Relaxed structures: Pd(111) on Mg-ended KMgF3(001) (cubic perovskite structure)

The metal film is strained to fit the substrate, and the learned potential PET-MAD placed it. DFT then relaxed the substrate's upper half and the film's two nearest planes, with the rest of the film rigid.

The substrate's slab alone (45 F, 15 K and 15 Mg atoms), relaxed in r2SCAN+rVV10:
75
Lattice="3.9621 3.9621 0 -11.8864 7.9243 0 0 0 30.427" pbc="T T F"
F -1.981 1.981 5.5
F 1.981 1.981 5.5
F -5.943 5.943 5.5
F -1.981 5.943 5.5
F -5.943 9.905 5.5
K 0 0 5.567
K -3.962 3.962 5.567
K 0.001 3.962 5.567
K -7.924 7.924 5.567
K -3.962 7.924 5.567
Mg -1.981 1.981 7.466
F 0 1.981 7.494
Mg 1.981 1.981 7.466
F -5.943 3.962 7.494
F -1.981 3.962 7.494
F 1.981 3.962 7.494
F -7.924 5.943 7.494
Mg -5.943 5.943 7.466
F -3.962 5.943 7.494
Mg -1.981 5.943 7.466
F 0 5.943 7.494
F -9.905 7.924 7.494
F -5.943 7.924 7.494
F -7.924 9.905 7.494
Mg -5.943 9.905 7.466
K 0 0 9.465
F -1.981 1.981 9.465
F 1.981 1.981 9.465
K -3.962 3.962 9.465
K 0 3.962 9.465
F -5.943 5.943 9.465
F -1.981 5.943 9.465
K -7.924 7.924 9.465
K -3.962 7.924 9.465
F -5.943 9.905 9.465
Mg -1.981 1.981 11.44
Mg 1.981 1.981 11.44
Mg -5.943 5.943 11.44
Mg -1.981 5.943 11.44
Mg -5.943 9.905 11.44
F 0 1.981 11.456
F -5.943 3.962 11.456
F -1.981 3.962 11.456
F 1.981 3.962 11.456
F -7.924 5.943 11.456
F -3.962 5.943 11.456
F 0 5.943 11.456
F -9.905 7.924 11.456
F -5.943 7.924 11.456
F -7.924 9.905 11.456
F -1.981 1.981 13.423
F 1.981 1.981 13.423
F -5.943 5.943 13.423
F -1.981 5.943 13.423
F -5.943 9.905 13.423
K 0 0 13.481
K -3.962 3.962 13.481
K 0 3.962 13.481
K -7.924 7.924 13.481
K -3.962 7.924 13.481
Mg -1.981 1.981 15.359
Mg 1.981 1.981 15.359
Mg -5.943 5.943 15.359
Mg -1.981 5.943 15.359
Mg -5.943 9.905 15.359
F 0 1.981 15.472
F -5.943 3.962 15.472
F -1.981 3.962 15.472
F 1.981 3.962 15.472
F -7.924 5.943 15.472
F -3.962 5.943 15.472
F 0 5.943 15.472
F -9.905 7.924 15.472
F -5.943 7.924 15.472
F -7.924 9.905 15.472

The strained film alone (48 Pd atoms), relaxed in r2SCAN+rVV10:
48
Lattice="3.9621 3.9621 0 -11.8864 7.9243 0 0 0 30.427" pbc="T T F"
Pd 0.32 1.923 17.72
Pd -2.322 2.584 17.72
Pd 2.301 3.904 17.72
Pd -0.341 4.565 17.72
Pd -2.982 5.225 17.72
Pd -5.624 5.886 17.72
Pd -8.265 6.546 17.72
Pd -1.001 7.206 17.72
Pd -3.643 7.866 17.72
Pd -6.284 8.527 17.72
Pd -8.925 9.187 17.72
Pd -6.944 11.168 17.72
Pd -1.177 1.436 19.989
Pd 0.804 3.417 19.989
Pd -1.837 4.078 19.989
Pd -4.479 4.738 19.989
Pd -7.12 5.398 19.989
Pd 0.144 6.059 19.989
Pd -2.498 6.719 19.989
Pd -5.139 7.38 19.989
Pd -7.781 8.04 19.989
Pd -10.422 8.7 19.989
Pd -5.8 10.021 19.989
Pd -8.441 10.681 19.989
Pd -0.034 0.293 22.227
Pd 1.947 2.274 22.227
Pd -0.694 2.935 22.227
Pd -3.336 3.595 22.227
Pd -5.977 4.255 22.227
Pd 1.287 4.916 22.227
Pd -1.355 5.576 22.227
Pd -3.996 6.237 22.227
Pd -6.638 6.897 22.227
Pd -9.279 7.557 22.227
Pd -4.657 8.878 22.227
Pd -7.298 9.538 22.227
Pd 0.406 1.834 24.474
Pd -2.235 2.494 24.474
Pd 2.387 3.815 24.474
Pd -0.254 4.476 24.474
Pd -2.896 5.136 24.474
Pd -5.537 5.796 24.474
Pd -8.178 6.457 24.474
Pd -0.914 7.117 24.474
Pd -3.556 7.777 24.474
Pd -6.197 8.438 24.474
Pd -8.839 9.098 24.474
Pd -6.858 11.079 24.474
